Relaxed structures from a DFT study of gaseous TeBr; name: tellurium monobromide

They can include metastable forms and fragments. An ion may have rearranged or come apart. Learned potentials proposed many of the starting structures.

The neutral form of TeBr (1 Br and 1 Te atoms, doublet), relaxed in ωB97X-D3(BJ):
2
pbc="F F F"
Te 0.037 1.133 -0.452
Br -0.037 -1.133 0.452

The cation of TeBr (1 Br and 1 Te atoms, charge +1, triplet), relaxed in ωB97X-D3(BJ):
2
pbc="F F F"
Te 0.035 1.075 -0.472
Br -0.035 -1.075 0.472

The anion of TeBr (1 Br and 1 Te atoms, charge -1, singlet), relaxed in ωB97X-D3(BJ):
2
pbc="F F F"
Te 0.021 1.186 -0.481
Br -0.021 -1.186 0.481
